Relaxed surfaces of Nb2SiCoFe2 (Cmcm)

Miller indices refer to the conventional cell with roughly a = 4.8 Å, b = 8.3 Å, c = 7.8 Å. A slab's termination, or an adsorbate's site, needn't be the most stable one. Unless it was free, the lattice is the bulk crystal's, which may come from another functional.

A (001) slab (4 Co, 8 Fe, 8 Nb and 4 Si atoms), relaxed in r2SCAN with the first 8 atoms held:
24
Lattice="4.8225 0 0 2.4113 4.1631 0 0 0 29.2632" pbc="T T F"
Si 0 0 11.876
Nb 2.411 1.374 12.363
Co 4.823 1.386 13.875
Fe 3.642 3.437 13.875
Fe 6.003 3.437 13.875
Nb 2.411 1.374 15.388
Si 0 0 15.875
Nb 4.823 2.789 16.362
Nb 2.411 1.355 7.608
Si 2.411 4.133 7.751
Nb 4.823 2.769 8.396
Fe 1.225 0.706 9.873
Fe 3.598 0.706 9.873
Co 2.411 2.78 9.882
Nb 4.823 2.784 11.344
Co 2.411 2.762 17.85
Fe 1.232 0.718 17.88
Fe 3.59 0.718 17.88
Nb 4.823 2.773 19.379
Si 2.411 4.11 19.82
Nb 2.411 1.361 20.433
Co 4.823 1.414 21.673
Fe 3.629 3.456 21.851
Fe 6.016 3.456 21.851

A (001) slab (8 Co, 16 Fe, 16 Nb and 8 Si atoms), relaxed in r2SCAN:
48
Lattice="4.8225 0 0 0 8.3262 0 0 0 30.7754" pbc="T T F"
Si 0 8.31 7.505
Nb 2.411 7.135 8.093
Nb 0 2.659 8.164
Fe 1.208 4.882 9.313
Fe 3.615 4.882 9.313
Fe 1.236 0.753 9.432
Fe 3.587 0.753 9.432
Co 2.411 2.826 9.395
Co 0 6.909 9.417
Nb 0 2.803 10.911
Nb 2.411 6.956 10.875
Si 0 0.015 11.416
Si 2.411 4.186 11.391
Nb 2.411 1.377 11.872
Nb 0 5.555 11.858
Co 0 1.384 13.414
Fe 1.181 3.441 13.386
Fe 3.641 3.441 13.386
Co 2.411 5.551 13.392
Fe 1.229 7.601 13.399
Fe 3.594 7.601 13.399
Nb 2.411 1.377 14.891
Nb 0 5.535 14.887
Si 2.411 4.165 15.38
Si 0 8.325 15.398
Nb 0 2.787 15.887
Nb 2.411 6.954 15.89
Fe 1.23 0.722 17.391
Fe 3.593 0.722 17.391
Co 2.411 2.779 17.364
Fe 1.183 4.888 17.379
Fe 3.64 4.888 17.379
Co 0 6.938 17.385
Nb 0 2.786 18.906
Nb 2.411 6.933 18.919
Si 2.411 4.148 19.361
Si 0 8.303 19.386
Nb 2.411 1.36 19.866
Nb 0 5.533 19.902
Fe 1.175 3.41 21.345
Fe 3.647 3.41 21.345
Co 0 1.337 21.382
Co 2.411 5.58 21.36
Fe 1.203 7.607 21.464
Fe 3.619 7.607 21.464
Nb 2.411 1.504 22.613
Nb 0 5.354 22.685
Si 2.411 4.18 23.273

A (100) slab (10 Co, 20 Fe, 20 Nb and 10 Si atoms), relaxed in r2SCAN:
60
Lattice="7.9977 0 0 0 8.3262 0 0 0 26.7859" pbc="T T F"
Fe 5.998 0.489 7.427
Fe 1.999 7.837 7.427
Co 5.998 2.715 8.559
Si 0 4.163 8.601
Si 3.999 4.163 8.601
Co 1.999 5.611 8.559
Nb 0.435 1.405 8.661
Nb 3.563 1.405 8.661
Nb 4.434 6.921 8.661
Nb 7.562 6.921 8.661
Fe 5.998 0.704 9.719
Fe 1.999 3.392 9.653
Fe 5.998 4.934 9.653
Fe 1.999 7.622 9.719
Si 0 0 11.004
Si 3.999 0 11.004
Co 1.999 1.402 10.973
Nb 4.482 2.782 10.979
Nb 7.514 2.782 10.979
Nb 0.484 5.544 10.979
Nb 3.515 5.544 10.979
Co 5.998 6.924 10.973
Fe 1.999 3.459 12.128
Fe 5.998 4.867 12.128
Fe 5.998 0.721 12.213
Fe 1.999 7.605 12.213
Nb 0.489 1.389 13.393
Nb 3.51 1.389 13.393
Co 5.998 2.773 13.393
Si 0 4.163 13.393
Si 3.999 4.163 13.393
Co 1.999 5.553 13.393
Nb 4.488 6.937 13.393
Nb 7.509 6.937 13.393
Fe 5.998 0.721 14.573
Fe 1.999 7.605 14.573
Fe 1.999 3.459 14.658
Fe 5.998 4.867 14.658
Si 0 0 15.782
Si 3.999 0 15.782
Co 1.999 1.402 15.813
Nb 4.482 2.782 15.807
Nb 7.514 2.782 15.807
Nb 0.484 5.544 15.807
Nb 3.515 5.544 15.807
Co 5.998 6.924 15.813
Fe 5.998 0.704 17.067
Fe 1.999 3.392 17.133
Fe 5.998 4.934 17.133
Fe 1.999 7.622 17.067
Nb 0.435 1.405 18.125
Nb 3.563 1.405 18.125
Nb 4.434 6.921 18.125
Nb 7.562 6.921 18.125
Co 5.998 2.715 18.227
Si 0 4.163 18.185
Si 3.999 4.163 18.185
Co 1.999 5.611 18.227
Fe 5.998 0.489 19.359
Fe 1.999 7.837 19.359

A (110) slab (12 Co, 24 Fe, 24 Nb and 12 Si atoms), relaxed in r2SCAN:
72
Lattice="7.9977 0 0 0 9.6219 0 0 0 27.2993" pbc="T T F"
Si 4.067 9.598 7.59
Si 7.93 9.598 7.59
Fe 5.998 1.256 8.102
Fe 5.998 6.038 8.127
Co 5.998 8.423 8.142
Co 5.998 3.67 8.242
Fe 1.999 9.574 8.648
Fe 1.999 4.78 8.703
Nb 0.466 2.314 8.819
Nb 3.533 2.314 8.819
Nb 0.45 7.278 8.831
Nb 3.549 7.278 8.831
Nb 4.46 4.818 10.136
Nb 7.537 4.818 10.136
Fe 5.998 7.209 10.145
Nb 4.475 0.018 10.241
Nb 7.522 0.018 10.241
Fe 5.998 2.429 10.156
Fe 1.999 1.17 10.816
Co 1.999 3.613 10.782
Fe 1.999 5.984 10.775
Co 1.999 8.427 10.821
Si 0.011 2.423 11.565
Si 3.988 2.423 11.565
Si 0.007 7.222 11.571
Si 3.992 7.222 11.571
Co 5.998 1.223 12.281
Fe 5.998 3.669 12.265
Co 5.998 6.015 12.261
Fe 5.998 8.466 12.289
Nb 0.487 4.816 12.939
Nb 3.512 4.816 12.939
Nb 0.5 0.003 12.971
Nb 3.499 0.003 12.971
Fe 1.999 2.414 12.968
Fe 1.999 7.206 12.97
Fe 5.998 0.026 14.332
Nb 4.498 2.437 14.329
Nb 7.498 2.437 14.329
Fe 5.998 4.856 14.329
Nb 4.486 7.246 14.361
Nb 7.511 7.246 14.361
Co 1.999 1.217 15.019
Fe 1.999 3.596 15.011
Co 1.999 6.047 15.039
Fe 1.999 8.393 15.034
Si 4.01 0.017 15.734
Si 7.986 0.017 15.734
Si 4.005 4.84 15.729
Si 7.991 4.84 15.729
Fe 5.998 1.27 16.483
Co 5.998 3.635 16.478
Fe 5.998 6.078 16.524
Co 5.998 8.449 16.518
Fe 1.999 0.011 17.144
Nb 0.476 2.422 17.058
Nb 3.523 2.422 17.058
Fe 1.999 4.853 17.154
Nb 0.461 7.244 17.164
Nb 3.538 7.244 17.164
Nb 4.465 0.126 18.481
Nb 7.532 0.126 18.481
Nb 4.449 4.784 18.468
Nb 7.547 4.784 18.468
Fe 5.998 7.282 18.596
Fe 5.998 2.488 18.651
Co 1.999 8.394 19.058
Fe 1.999 1.184 19.198
Co 1.999 3.64 19.157
Fe 1.999 6.025 19.172
Si 0.068 2.464 19.71
Si 3.931 2.464 19.71

A (021) slab (6 Co, 12 Fe, 12 Nb and 6 Si atoms, net moment 0.5 μB), relaxed in r2SCAN with the first 12 atoms held:
36
Lattice="4.8225 0 0 2.4113 9.0163 0 0 0 25.2853" pbc="T T F"
Fe 1.18 0.484 11.083
Fe 3.642 0.484 11.083
Si 4.823 7.391 11.362
Fe 3.592 5.283 11.642
Fe 6.053 5.283 11.642
Nb 2.411 2.778 12.215
Nb 2.411 7.594 12.806
Co 4.823 1.431 12.902
Si 4.823 3.844 13.209
Co 4.823 6.258 13.515
Nb 2.411 0.095 13.611
Nb 2.411 4.911 14.203
Fe 3.614 7.541 7.472
Fe 6.031 7.541 7.472
Si 2.411 5.44 7.745
Fe 1.162 3.351 8.001
Fe 3.66 3.351 8.001
Nb 4.823 0.893 8.557
Nb 4.823 5.638 8.994
Co 4.823 8.53 9.201
Si 2.411 1.889 9.522
Co 2.411 4.295 9.86
Nb 2.411 7.173 9.9
Nb 4.823 2.967 10.506
Fe 1.224 2.442 14.819
Fe 3.599 2.442 14.819
Si 4.823 0.305 15.001
Fe 3.625 7.219 15.297
Fe 6.021 7.219 15.297
Nb 4.823 4.686 15.951
Nb 2.411 0.521 16.426
Co 2.411 3.364 16.653
Si 2.411 5.771 16.905
Nb 4.823 1.866 17.177
Co 2.411 8.268 17.178
Nb 4.823 7.076 17.573

A (111) slab (12 Co, 24 Fe, 24 Nb and 12 Si atoms, net moment 0.1 μB), relaxed in r2SCAN with the first 28 atoms held:
72
Lattice="4.811 0 0 0.0232 18.0419 0 0 0 25.9226" pbc="T T F"
Fe 2.383 4.048 11.133
Nb 2.413 6.876 11.09
Fe 4.8 13.069 11.133
Nb 4.83 15.897 11.09
Si 2.394 1.615 11.475
Si 4.811 10.636 11.475
Fe 0.011 8.202 11.817
Fe 2.428 17.223 11.817
Nb 4.792 5.375 11.86
Nb 2.398 14.396 11.86
Nb 4.807 0.536 12.489
Nb 2.413 9.557 12.489
Fe 1.149 3.063 13.022
Co 3.594 3.066 13.016
Co 1.2 12.087 13.016
Fe 3.566 12.084 13.022
Si 2.394 5.16 13.325
Si 4.811 14.181 13.325
Co 1.194 7.254 13.634
Fe 3.639 7.257 13.628
Fe 1.245 16.278 13.628
Co 3.611 16.275 13.634
Nb 2.375 0.763 14.161
Nb 4.792 9.784 14.161
Fe 4.777 2.118 14.833
Nb 4.807 4.945 14.789
Fe 2.383 11.139 14.833
Nb 2.413 13.966 14.789
Fe 2.454 15.055 7.431
Nb 2.454 17.769 7.58
Si 2.421 12.574 7.865
Fe 0.041 1.048 7.969
Si 0.039 3.436 7.962
Fe 2.453 10.222 8.105
Nb 0.023 16.285 8.272
Nb 2.384 7.386 8.472
Nb 2.431 2.54 8.772
Nb 4.82 11.545 8.842
Co 1.221 5.024 9.253
Fe 3.594 5.007 9.256
Fe 1.157 14.026 9.276
Co 3.627 14.031 9.283
Si 4.803 7.077 9.66
Si 2.421 16.11 9.678
Fe 1.194 9.212 9.825
Co 1.19 0.203 9.904
Fe 3.639 0.207 9.901
Co 3.618 9.204 9.851
Nb 4.79 2.65 10.492
Nb 2.405 11.705 10.478
Si 2.387 8.69 15.14
Si 4.817 17.747 15.15
Nb 2.381 3.425 15.543
Fe 2.396 6.233 15.533
Fe 4.819 15.284 15.525
Nb 4.769 12.42 15.731
Nb 0.018 7.652 16.193
Nb 2.43 16.665 16.174
Co 3.523 10.097 16.69
Co 1.185 1.123 16.786
Fe 3.597 1.119 16.807
Fe 1.085 10.105 16.756
Si 4.807 3.246 17.005
Si 2.359 12.235 16.991
Co 3.545 5.304 17.336
Co 1.209 14.378 17.28
Fe 3.593 14.357 17.29
Fe 1.102 5.379 17.362
Nb 2.501 7.712 17.642
Nb 0.04 16.873 17.697
Nb 2.409 2.927 18.158
Fe 2.418 17.977 18.436

A (101) slab (12 Co, 24 Fe, 24 Nb and 12 Si atoms), relaxed in r2SCAN with the first 24 atoms held:
72
Lattice="8.3262 0 0 0 9.3392 0 0 0 26.3886" pbc="T T F"
Nb 1.374 0.728 11.52
Nb 2.789 5.398 11.52
Fe 7.6 2.633 11.75
Fe 4.889 7.302 11.75
Si 4.163 0.311 11.771
Fe 3.437 2.659 11.793
Si 0 4.981 11.771
Fe 0.726 7.328 11.793
Nb 5.537 4.563 12.023
Nb 6.952 9.233 12.023
Co 1.386 3.268 12.804
Co 2.777 7.938 12.804
Nb 5.537 1.973 13.585
Nb 6.952 6.643 13.585
Si 0 1.556 13.836
Fe 3.437 3.878 13.815
Si 4.163 6.226 13.836
Fe 0.726 8.547 13.815
Fe 7.6 3.904 13.858
Fe 4.889 8.573 13.858
Nb 2.789 1.139 14.088
Nb 1.374 5.808 14.088
Co 5.549 4.513 14.869
Co 6.94 9.183 14.869
Fe 3.62 0.144 7.643
Fe 7.61 0.078 7.621
Nb 2.689 2.851 7.608
Fe 4.879 4.747 7.62
Fe 0.542 4.814 7.643
Nb 1.474 7.52 7.609
Si 8.271 2.464 7.665
Si 4.218 7.134 7.665
Nb 5.558 2.154 7.975
Nb 6.931 6.823 7.975
Co 1.419 0.75 8.557
Co 2.743 5.42 8.557
Nb 6.918 4.173 9.425
Nb 5.571 8.842 9.425
Fe 3.463 1.35 9.653
Fe 7.631 1.384 9.737
Si 4.129 3.729 9.733
Fe 0.7 6.02 9.653
Fe 4.858 6.053 9.737
Si 0.034 8.399 9.733
Nb 1.361 3.307 9.964
Nb 2.801 7.977 9.964
Co 5.554 2.017 10.731
Co 6.935 6.686 10.731
Nb 1.387 3.224 15.645
Nb 2.776 7.893 15.645
Fe 0.7 0.511 15.944
Fe 4.877 0.463 15.879
Si 4.163 2.81 15.884
Fe 7.613 5.132 15.879
Fe 3.463 5.181 15.944
Si 0 7.48 15.884
Nb 6.925 2.389 16.162
Nb 5.565 7.059 16.162
Co 2.76 1.116 17.008
Co 1.403 5.786 17.008
Nb 5.575 4.469 17.73
Nb 6.914 9.139 17.73
Si 0.02 4.065 17.945
Si 4.144 8.735 17.945
Fe 0.713 1.714 17.986
Fe 4.846 1.755 18.004
Nb 2.763 3.701 18.024
Fe 3.45 6.383 17.986
Fe 7.644 6.424 18.004
Nb 1.4 8.37 18.024
Co 6.913 2.33 18.76
Co 5.577 7 18.761

A (112) slab (8 Co, 16 Fe, 16 Nb and 8 Si atoms), relaxed in r2SCAN:
48
Lattice="4.811 0 0 0.0232 11.5595 0 0 0 26.0795" pbc="T T F"
Nb 4.734 3.192 7.744
Fe 1.151 0.656 7.775
Co 3.597 0.743 7.91
Fe 4.798 5.945 8.283
Nb 2.412 9.735 8.285
Si 0.038 8.316 8.677
Si 2.319 2.537 8.764
Fe 4.791 10.689 9.135
Nb 2.421 6.923 9.317
Fe 3.588 4.433 9.6
Co 1.19 4.455 9.633
Nb 4.774 1.856 10.082
Nb 2.353 0.154 10.302
Fe 3.588 9.169 10.644
Co 1.198 9.182 10.652
Nb 4.798 6.646 10.966
Fe 2.393 2.879 11.165
Si 2.396 5.285 11.581
Si 4.793 11.072 11.605
Fe 2.388 7.701 12.036
Nb 4.803 3.947 12.187
Fe 1.216 1.399 12.579
Co 3.579 1.401 12.594
Nb 2.412 10.394 12.914
Nb 4.793 8.727 13.168
Fe 1.155 6.163 13.503
Co 3.603 6.16 13.487
Nb 2.379 3.615 13.894
Fe 4.817 11.42 14.045
Si 4.786 2.277 14.5
Si 2.412 8.049 14.476
Fe 4.789 4.683 14.916
Nb 2.384 0.916 15.115
Co 1.196 9.939 15.429
Fe 3.617 9.952 15.437
Nb 0.018 7.407 15.779
Nb 2.408 5.706 15.999
Co 1.181 3.107 16.448
Fe 3.594 3.129 16.481
Nb 4.761 0.639 16.764
Fe 2.414 8.432 16.947
Si 0.052 5.025 17.317
Si 2.356 10.805 17.404
Fe 2.384 1.616 17.798
Nb 4.793 9.386 17.795
Co 3.585 6.817 18.172
Nb 2.448 4.368 18.337
Fe 1.219 6.907 18.305

A (130) slab (10 Co, 20 Fe, 20 Nb and 10 Si atoms), relaxed in r2SCAN:
60
Lattice="7.9977 0 0 0 8.3462 0 0 0 26.8097" pbc="T T F"
Fe 1.999 0.442 7.482
Co 5.998 7.934 7.508
Fe 1.999 2.743 8.548
Fe 5.998 5.621 8.533
Nb 4.436 1.404 8.686
Nb 7.561 1.404 8.686
Si 4.01 4.167 8.664
Si 7.987 4.167 8.664
Nb 0.468 6.936 8.702
Nb 3.531 6.936 8.702
Co 5.998 3.438 9.67
Fe 1.999 4.916 9.719
Fe 5.998 7.664 9.745
Co 1.999 0.694 9.776
Si 0.003 0.019 11.029
Si 3.996 0.019 11.029
Fe 5.998 1.45 10.987
Nb 0.495 2.787 11.005
Nb 3.503 2.787 11.005
Nb 4.481 5.592 10.982
Nb 7.515 5.592 10.982
Fe 1.999 6.925 11.018
Fe 5.998 3.505 12.131
Fe 1.999 0.72 12.25
Co 1.999 4.876 12.178
Co 5.998 7.673 12.2
Nb 4.49 1.43 13.398
Nb 7.506 1.43 13.398
Fe 1.999 2.769 13.432
Si 0 4.193 13.405
Si 3.999 4.193 13.405
Fe 5.998 5.617 13.377
Nb 0.491 6.957 13.412
Nb 3.508 6.957 13.412
Co 1.999 0.714 14.609
Co 5.998 3.511 14.632
Fe 5.998 7.667 14.56
Fe 1.999 4.882 14.678
Si 4.002 0.021 15.781
Si 7.994 0.021 15.781
Fe 5.998 1.462 15.791
Nb 0.483 2.795 15.828
Nb 3.516 2.795 15.828
Nb 4.494 5.6 15.805
Nb 7.502 5.6 15.805
Fe 1.999 6.936 15.822
Co 5.998 7.692 17.033
Fe 1.999 0.722 17.065
Fe 5.998 3.47 17.09
Co 1.999 4.948 17.139
Nb 4.467 1.451 18.107
Nb 7.53 1.451 18.107
Si 0.011 4.22 18.146
Si 3.988 4.22 18.146
Nb 0.437 6.982 18.124
Nb 3.562 6.982 18.124
Fe 1.999 2.766 18.277
Fe 5.998 5.644 18.262
Co 1.999 0.453 19.302
Fe 5.998 7.945 19.328

A (011) slab (8 Co, 16 Fe, 16 Nb and 8 Si atoms), relaxed in r2SCAN:
48
Lattice="4.8225 0 0 0 11.545 0 0 0 26.0385" pbc="T T F"
Nb 0 11.006 7.717
Fe 1.203 2.063 7.788
Fe 3.62 2.063 7.788
Nb 2.411 4.574 8.241
Co 0 8.265 8.402
Si 0 5.967 8.66
Si 2.411 0.218 8.774
Co 0 3.629 9.125
Nb 2.411 7.319 9.295
Fe 1.205 9.836 9.595
Fe 3.617 9.836 9.595
Nb 0 0.904 9.994
Nb 2.411 2.606 10.281
Fe 1.222 5.141 10.655
Fe 3.601 5.141 10.655
Nb 0 7.664 10.98
Co 2.411 11.389 11.129
Si 0 3.227 11.587
Si 2.411 9.009 11.562
Co 2.411 6.619 12.044
Nb 0 10.36 12.151
Fe 1.231 1.322 12.539
Fe 3.592 1.322 12.539
Nb 2.411 3.895 12.871
Nb 0 5.575 13.17
Fe 1.181 8.148 13.502
Fe 3.642 8.148 13.502
Nb 2.411 10.656 13.889
Co 0 2.851 13.996
Si 0 0.462 14.479
Si 2.411 6.243 14.453
Co 0 9.627 14.911
Nb 2.411 1.806 15.06
Fe 1.189 4.33 15.386
Fe 3.633 4.33 15.386
Nb 0 6.865 15.76
Nb 2.411 8.567 16.046
Fe 1.206 11.18 16.445
Fe 3.616 11.18 16.445
Nb 0 2.152 16.745
Co 2.411 5.842 16.915
Si 0 9.253 17.266
Si 2.411 3.504 17.38
Co 2.411 1.205 17.639
Nb 0 4.896 17.8
Fe 1.209 7.407 18.253
Fe 3.614 7.407 18.253
Nb 2.411 10.009 18.323

A (010) slab (6 Co, 12 Fe, 12 Nb and 6 Si atoms), relaxed in r2SCAN:
36
Lattice="4.8225 0 0 0 7.9977 0 0 0 25.8789" pbc="T T F"
Co 0 5.998 7.398
Nb 2.411 4.503 7.537
Nb 2.411 7.494 7.537
Fe 1.259 1.999 8.013
Fe 3.563 1.999 8.013
Si 0 0.02 8.781
Si 0 3.978 8.781
Fe 1.218 5.998 9.478
Fe 3.604 5.998 9.478
Nb 2.411 0.482 10.131
Nb 2.411 3.517 10.131
Co 0 1.999 10.156
Co 2.411 5.998 11.538
Nb 0 4.486 11.553
Nb 0 7.51 11.553
Fe 1.184 1.999 12.212
Fe 3.639 1.999 12.212
Si 2.411 0 12.939
Si 2.411 3.999 12.939
Fe 1.184 5.998 13.668
Fe 3.639 5.998 13.668
Nb 0 0.487 14.326
Co 2.411 1.999 14.341
Nb 0 3.512 14.326
Nb 2.411 4.48 15.747
Co 0 5.998 15.723
Nb 2.411 7.516 15.747
Fe 1.218 1.999 16.401
Fe 3.604 1.999 16.401
Si 0 4.019 17.098
Si 0 7.977 17.098
Fe 1.259 5.998 17.866
Fe 3.563 5.998 17.866
Nb 2.411 0.504 18.341
Nb 2.411 3.494 18.341
Co 0 1.999 18.481

A (113) slab (10 Co, 20 Fe, 20 Nb and 10 Si atoms, net moment 0.3 μB), relaxed in r2SCAN with the first 20 atoms held:
60
Lattice="4.811 0 0 2.4402 14.8558 0 0 0 25.8054" pbc="T T F"
Nb 2.436 10.423 10.8
Co 3.634 13.001 10.947
Fe 6.079 13.007 10.944
Nb 2.413 0.713 11.102
Fe 4.8 4.433 11.676
Si 2.417 7.822 11.883
Fe 4.845 11.211 12.091
Nb 4.792 0.076 12.665
Co 1.2 2.644 12.819
Fe 3.566 2.638 12.822
Nb 2.398 5.221 12.967
Nb 4.83 6.907 13.046
Si 4.834 13.492 13.006
Fe 3.662 9.49 13.191
Co 6.028 9.484 13.194
Nb 2.436 12.052 13.348
Fe 2.383 0.917 13.922
Si 4.811 4.306 14.13
Fe 2.428 7.695 14.337
Nb 4.815 11.415 14.911
Si 2.436 14.672 7.55
Fe 2.536 3.417 7.691
Nb 4.836 7.104 8.38
Fe 3.611 9.67 8.388
Si 2.444 5.661 8.481
Co 6.049 9.736 8.492
Nb 2.389 12.253 8.573
Nb 4.851 14.048 8.565
Co 3.607 1.631 8.704
Fe 1.198 1.652 8.662
Nb 4.834 4.18 8.865
Fe 2.402 7.904 9.373
Si 4.8 11.447 9.55
Fe 2.454 14.742 9.933
Nb 2.401 3.597 10.417
Fe 1.2 6.139 10.586
Co 3.616 6.148 10.591
Nb 4.811 8.72 10.719
Si 4.817 2.162 10.779
Co 6.032 13.946 15.037
Fe 3.58 13.951 15.044
Nb 4.803 1.685 15.213
Si 2.402 9.994 15.228
Nb 2.417 3.398 15.291
Fe 1.221 5.988 15.43
Co 3.609 5.975 15.419
Nb 4.827 8.525 15.581
Fe 2.407 12.255 16.282
Si 2.44 0.694 16.412
Fe 4.825 4.213 16.635
Nb 2.389 7.963 17.161
Co 3.647 10.436 17.241
Fe 6.034 10.466 17.344
Nb 4.759 12.965 17.321
Nb 2.484 14.746 17.369
Co 1.195 2.39 17.518
Si 4.772 6.469 17.52
Fe 3.628 2.449 17.65
Nb 2.389 5.011 17.626
Fe 4.705 8.715 18.347

A (201) slab (10 Co, 20 Fe, 20 Nb and 10 Si atoms, net moment 1.9 μB), relaxed in r2SCAN with the first 21 atoms held:
60
Lattice="8.3262 0 0 -4.1631 8.3533 0 0 0 26.299" pbc="T T F"
Nb 1.374 6.383 11.289
Si 4.163 5.917 11.43
Nb -1.374 5.45 11.571
Co 2.777 4.002 12.007
Fe -0.726 8.172 11.983
Fe 3.437 8.186 12.031
Nb 6.952 2.555 12.444
Si 4.163 2.088 12.584
Nb 1.374 1.622 12.725
Fe 0.726 4.343 13.137
Co 5.549 0.174 13.162
Fe 4.889 4.358 13.186
Nb -2.789 7.079 13.598
Si 0 6.613 13.739
Nb 2.789 6.146 13.879
Fe 3.437 0.529 14.34
Fe 7.6 0.515 14.292
Co -1.386 4.698 14.316
Nb 2.789 3.251 14.752
Si 0 2.784 14.893
Nb 5.537 2.318 15.034
Fe 3.682 6.642 7.483
Co 2.747 2.525 7.589
Si 4.233 0.685 8.024
Nb 6.925 1.074 8.032
Nb 1.399 0.246 8.245
Fe 0.681 2.938 8.495
Fe 4.88 2.997 8.49
Co 1.455 7.145 8.556
Si 0.054 5.247 9.148
Nb -2.743 5.616 9.079
Nb 2.748 4.77 9.209
Co -1.399 3.338 9.606
Fe -0.765 7.45 9.595
Fe 3.467 7.457 9.639
Nb 2.761 1.86 10.127
Si -0.003 1.397 10.318
Nb 5.554 0.933 10.445
Fe 4.865 3.626 10.798
Fe 0.715 3.665 10.878
Co -2.767 7.817 10.856
Co 1.398 0.872 15.468
Fe 4.87 5.049 15.464
Fe 0.7 5.079 15.548
Nb 1.382 7.769 15.872
Si 4.139 7.296 16.006
Nb -1.398 6.838 16.21
Fe 7.631 1.228 16.675
Fe 3.413 1.284 16.702
Co 2.743 5.376 16.773
Nb -1.407 3.854 17.029
Si 4.216 3.484 17.197
Nb 1.421 3.049 17.254
Co 5.621 1.577 17.772
Fe 0.561 5.693 17.841
Fe 4.941 5.81 17.817
Nb 1.394 0.104 18.056
Nb 2.7 7.601 18.282
Si 0.04 8.029 18.254
Fe -0.481 1.963 18.856

A (131) slab (10 Co, 20 Fe, 20 Nb and 10 Si atoms, net moment 0.2 μB), relaxed in r2SCAN with the first 21 atoms held:
60
Lattice="8.3462 0 0 4.1798 8.3516 0 0 0 26.3132" pbc="T T F"
Nb 5.544 8.247 11.306
Si 4.14 0.365 11.436
Nb 6.915 0.835 11.565
Fe 2.711 2.284 11.997
Fe 7.615 6.444 12.05
Co 3.448 6.455 12.013
Nb 6.915 3.731 12.436
Si 4.14 4.195 12.587
Nb 9.711 4.658 12.739
Fe 9.011 1.945 13.125
Co 4.831 1.934 13.162
Fe 5.569 6.105 13.178
Nb 9.711 7.554 13.61
Si 4.14 8.024 13.739
Nb 2.735 0.142 13.868
Fe 6.877 1.591 14.301
Co 7.615 5.763 14.316
Fe 3.435 5.751 14.353
Nb 2.735 3.039 14.739
Si 8.306 3.502 14.891
Nb 5.531 3.965 15.042
Fe 2.771 3.669 7.487
Fe 7.865 7.937 7.512
Nb 6.899 5.183 8.048
Si 4.204 5.55 8.065
Nb 9.772 5.995 8.271
Co 4.833 3.263 8.542
Fe 9.013 3.339 8.496
Fe 5.587 7.514 8.514
Nb 5.56 0.662 9.077
Si 8.347 1.058 9.173
Nb 2.714 1.497 9.205
Fe 6.904 2.963 9.616
Fe 11.769 7.189 9.629
Co 7.638 7.152 9.673
Nb 2.73 4.416 10.138
Si 8.318 4.877 10.333
Nb 5.55 5.36 10.461
Fe 4.843 2.655 10.808
Co 9.022 2.624 10.861
Fe 9.757 6.809 10.873
Fe 4.813 1.253 15.42
Co 0.643 1.22 15.521
Fe 9.737 5.425 15.482
Nb 5.534 6.885 15.894
Si 8.274 7.339 15.992
Nb 11.067 7.817 16.19
Fe 2.684 0.908 16.736
Co 3.408 5 16.708
Fe 7.604 5.065 16.67
Nb 6.886 2.402 17.02
Si 4.156 2.795 17.172
Nb 9.72 3.289 17.247
Co 4.942 0.473 17.636
Fe 0.506 0.655 17.83
Fe 5.564 4.712 17.82
Nb 9.722 6.236 18.053
Si 4.116 6.66 18.22
Nb 6.786 7.087 18.285
Co 7.861 4.35 18.792
